Relaxed structures from a DFT study of CH3CH2CH2CH3 adsorbed on Rh(111)

They can include metastable forms and reference structures, such as a clean host or a free molecule. Learned potentials proposed many of the starting structures, and made any amorphous part.

A slab (C4H10Rh64), relaxed in rev-vdW-DF2 with the first 32 atoms held:
78
Lattice="10.7803 0 0 -5.3901 9.336 0 0 0 25" pbc="T T F"
Rh 0 1.556 6
Rh 2.695 1.556 6
Rh 5.39 1.556 6
Rh 8.085 1.556 6
Rh -1.347 3.89 6
Rh 1.347 3.89 6
Rh 4.043 3.89 6
Rh 6.738 3.89 6
Rh -2.695 6.224 6
Rh 0 6.224 6
Rh 2.695 6.224 6
Rh 5.39 6.224 6
Rh -4.043 8.558 6
Rh -1.348 8.558 6
Rh 1.348 8.558 6
Rh 4.043 8.558 6
Rh 1.347 0.778 8.2
Rh 4.043 0.778 8.2
Rh 6.738 0.778 8.2
Rh 9.433 0.778 8.2
Rh 0 3.112 8.2
Rh 2.695 3.112 8.2
Rh 5.39 3.112 8.2
Rh 8.085 3.112 8.2
Rh -1.347 5.446 8.2
Rh 1.347 5.446 8.2
Rh 4.043 5.446 8.2
Rh 6.738 5.446 8.2
Rh -2.695 7.78 8.2
Rh 0 7.78 8.2
Rh 2.695 7.78 8.2
Rh 5.39 7.78 8.2
Rh 2.69 0.003 10.369
Rh 5.383 0.004 10.368
Rh 8.079 0.004 10.365
Rh 10.774 0.004 10.366
Rh 1.343 2.337 10.366
Rh 4.037 2.337 10.371
Rh 6.731 2.337 10.367
Rh 9.427 2.337 10.365
Rh -0.006 4.671 10.363
Rh 2.69 4.671 10.366
Rh 5.383 4.671 10.367
Rh 8.079 4.671 10.364
Rh -1.354 7.006 10.366
Rh 1.341 7.006 10.364
Rh 4.037 7.005 10.366
Rh 6.732 7.006 10.365
Rh -0.011 1.56 12.532
Rh 2.68 1.562 12.54
Rh 5.391 1.561 12.54
Rh 8.081 1.561 12.532
Rh -1.356 3.895 12.532
Rh 1.334 3.898 12.527
Rh 4.037 3.902 12.539
Rh 6.734 3.897 12.53
Rh -2.704 6.227 12.531
Rh -0.006 6.226 12.53
Rh 2.686 6.232 12.531
Rh 5.383 6.231 12.532
Rh -4.055 8.56 12.53
Rh -1.356 8.556 12.539
Rh 1.346 8.559 12.528
Rh 4.035 8.563 12.533
H 5.278 1.484 14.889
H 2.795 1.641 14.864
H 4.126 3.801 14.947
H -1.443 8.661 14.94
C 4.69 1.187 15.796
C 3.365 1.937 15.784
C 3.52 3.45 15.813
H 2.551 3.968 15.765
H 0.113 8.491 15.791
C -0.856 9.01 15.82
H 2.735 1.599 16.626
H 5.302 1.522 16.652
H 4.05 3.784 16.72
H -1.406 8.675 16.714

A slab (C4H10Rh64), relaxed in rev-vdW-DF2 with the first 32 atoms held:
78
Lattice="10.7803 0 0 -5.3901 9.336 0 0 0 25" pbc="T T F"
Rh 0 1.556 6
Rh 2.695 1.556 6
Rh 5.39 1.556 6
Rh 8.085 1.556 6
Rh -1.347 3.89 6
Rh 1.347 3.89 6
Rh 4.043 3.89 6
Rh 6.738 3.89 6
Rh -2.695 6.224 6
Rh 0 6.224 6
Rh 2.695 6.224 6
Rh 5.39 6.224 6
Rh -4.043 8.558 6
Rh -1.348 8.558 6
Rh 1.348 8.558 6
Rh 4.043 8.558 6
Rh 1.347 0.778 8.2
Rh 4.043 0.778 8.2
Rh 6.738 0.778 8.2
Rh 9.433 0.778 8.2
Rh 0 3.112 8.2
Rh 2.695 3.112 8.2
Rh 5.39 3.112 8.2
Rh 8.085 3.112 8.2
Rh -1.347 5.446 8.2
Rh 1.347 5.446 8.2
Rh 4.043 5.446 8.2
Rh 6.738 5.446 8.2
Rh -2.695 7.78 8.2
Rh 0 7.78 8.2
Rh 2.695 7.78 8.2
Rh 5.39 7.78 8.2
Rh 2.689 0.003 10.364
Rh 5.385 0.003 10.363
Rh 8.08 0.003 10.365
Rh 10.774 0.003 10.365
Rh 1.342 2.337 10.366
Rh 4.037 2.338 10.366
Rh 6.732 2.338 10.367
Rh 9.426 2.337 10.365
Rh -0.006 4.672 10.365
Rh 2.691 4.671 10.367
Rh 5.386 4.671 10.37
Rh 8.079 4.672 10.37
Rh -1.353 7.005 10.366
Rh 1.342 7.005 10.364
Rh 4.037 7.005 10.366
Rh 6.732 7.004 10.368
Rh -0.008 1.56 12.533
Rh 2.685 1.558 12.531
Rh 5.383 1.554 12.527
Rh 8.08 1.557 12.532
Rh -1.349 3.891 12.53
Rh 1.338 3.894 12.532
Rh 4.027 3.892 12.538
Rh 6.733 3.888 12.542
Rh -2.696 6.232 12.54
Rh -0.004 6.228 12.531
Rh 2.685 6.231 12.531
Rh 5.377 6.235 12.538
Rh -4.051 8.569 12.529
Rh -1.354 8.566 12.53
Rh 1.339 8.562 12.532
Rh 4.034 8.564 12.532
H 6.668 3.914 14.805
H -2.687 6.069 14.882
H 4.14 3.97 15.016
H 5.558 6.136 14.964
H 4.829 2.5 15.75
C 4.788 3.595 15.838
C 6.17 4.226 15.763
C 6.155 5.748 15.826
C -3.238 6.371 15.803
H -3.274 7.47 15.815
H 6.823 3.821 16.557
H -2.625 6.03 16.653
H 5.605 6.076 16.727
H 4.282 3.851 16.782

A slab (C4H10Rh64), relaxed in rev-vdW-DF2 with the first 32 atoms held:
78
Lattice="10.7803 0 0 -5.3901 9.336 0 0 0 25" pbc="T T F"
Rh 0 1.556 6
Rh 2.695 1.556 6
Rh 5.39 1.556 6
Rh 8.085 1.556 6
Rh -1.347 3.89 6
Rh 1.347 3.89 6
Rh 4.043 3.89 6
Rh 6.738 3.89 6
Rh -2.695 6.224 6
Rh 0 6.224 6
Rh 2.695 6.224 6
Rh 5.39 6.224 6
Rh -4.043 8.558 6
Rh -1.348 8.558 6
Rh 1.348 8.558 6
Rh 4.043 8.558 6
Rh 1.347 0.778 8.2
Rh 4.043 0.778 8.2
Rh 6.738 0.778 8.2
Rh 9.433 0.778 8.2
Rh 0 3.112 8.2
Rh 2.695 3.112 8.2
Rh 5.39 3.112 8.2
Rh 8.085 3.112 8.2
Rh -1.347 5.446 8.2
Rh 1.347 5.446 8.2
Rh 4.043 5.446 8.2
Rh 6.738 5.446 8.2
Rh -2.695 7.78 8.2
Rh 0 7.78 8.2
Rh 2.695 7.78 8.2
Rh 5.39 7.78 8.2
Rh 2.689 0.004 10.366
Rh 5.384 0.003 10.365
Rh 8.08 0.004 10.367
Rh 10.774 0.005 10.368
Rh 1.341 2.337 10.366
Rh 4.037 2.337 10.364
Rh 6.733 2.337 10.368
Rh 9.427 2.338 10.371
Rh -0.007 4.671 10.366
Rh 2.69 4.672 10.363
Rh 5.385 4.671 10.366
Rh 8.079 4.671 10.368
Rh -1.353 7.005 10.365
Rh 1.342 7.005 10.365
Rh 4.037 7.005 10.364
Rh 6.732 7.005 10.365
Rh -0.002 1.555 12.54
Rh 2.691 1.56 12.53
Rh 5.375 1.557 12.528
Rh 8.073 1.553 12.541
Rh -1.352 3.901 12.539
Rh 1.345 3.898 12.527
Rh 4.031 3.894 12.53
Rh 6.724 3.899 12.539
Rh -2.703 6.234 12.53
Rh -0.007 6.231 12.532
Rh 2.687 6.228 12.532
Rh 5.381 6.231 12.531
Rh -4.049 8.559 12.532
Rh -1.356 8.562 12.533
Rh 1.338 8.56 12.532
Rh 4.034 8.557 12.53
H -0.124 1.538 14.925
H 8.073 1.675 14.856
H -1.35 3.76 14.893
H 6.848 3.895 14.96
C -0.136 2.216 15.809
C 8.098 2.31 15.78
H 5.93 2.599 15.769
H 0.791 2.805 15.781
C -1.377 3.095 15.794
C 6.857 3.189 15.82
H 8.085 1.588 16.617
H -0.111 1.566 16.698
H -1.366 3.787 16.656
H 6.829 3.806 16.733

A slab (C4H10Rh64), relaxed in rev-vdW-DF2 with the first 32 atoms held:
78
Lattice="10.7803 0 0 -5.3901 9.336 0 0 0 25" pbc="T T F"
Rh 0 1.556 6
Rh 2.695 1.556 6
Rh 5.39 1.556 6
Rh 8.085 1.556 6
Rh -1.347 3.89 6
Rh 1.347 3.89 6
Rh 4.043 3.89 6
Rh 6.738 3.89 6
Rh -2.695 6.224 6
Rh 0 6.224 6
Rh 2.695 6.224 6
Rh 5.39 6.224 6
Rh -4.043 8.558 6
Rh -1.348 8.558 6
Rh 1.348 8.558 6
Rh 4.043 8.558 6
Rh 1.347 0.778 8.2
Rh 4.043 0.778 8.2
Rh 6.738 0.778 8.2
Rh 9.433 0.778 8.2
Rh 0 3.112 8.2
Rh 2.695 3.112 8.2
Rh 5.39 3.112 8.2
Rh 8.085 3.112 8.2
Rh -1.347 5.446 8.2
Rh 1.347 5.446 8.2
Rh 4.043 5.446 8.2
Rh 6.738 5.446 8.2
Rh -2.695 7.78 8.2
Rh 0 7.78 8.2
Rh 2.695 7.78 8.2
Rh 5.39 7.78 8.2
Rh 2.69 0.003 10.367
Rh 5.384 0.002 10.368
Rh 8.079 0.003 10.366
Rh 10.775 0.003 10.364
Rh 1.342 2.337 10.365
Rh 4.036 2.337 10.365
Rh 6.732 2.337 10.364
Rh 9.427 2.337 10.363
Rh -0.006 4.672 10.366
Rh 2.689 4.672 10.366
Rh 5.384 4.672 10.366
Rh 8.079 4.673 10.366
Rh -1.353 7.006 10.371
Rh 1.341 7.006 10.369
Rh 4.036 7.006 10.365
Rh 6.733 7.005 10.367
Rh -0.009 1.561 12.532
Rh 2.685 1.565 12.532
Rh 5.382 1.569 12.528
Rh 8.078 1.563 12.53
Rh -1.355 3.889 12.527
Rh 1.34 3.893 12.532
Rh 4.034 3.895 12.533
Rh 6.727 3.892 12.53
Rh -2.711 6.226 12.54
Rh -0.005 6.222 12.539
Rh 2.691 6.226 12.531
Rh 5.378 6.228 12.532
Rh -4.056 8.566 12.53
Rh -1.361 8.57 12.541
Rh 1.345 8.565 12.539
Rh 4.037 8.563 12.531
H -1.265 8.531 14.84
H -0.171 6.297 14.916
H -2.705 6.383 14.911
H 1.268 8.447 14.966
H 6.01 0.571 15.756
H -2.102 4.961 15.8
C -2.131 6.06 15.81
C -0.738 6.672 15.806
C -0.741 8.195 15.774
C 0.65 8.809 15.818
H -1.362 8.587 16.599
H -0.163 6.319 16.68
H -2.715 6.388 16.685
H 1.187 8.526 16.738
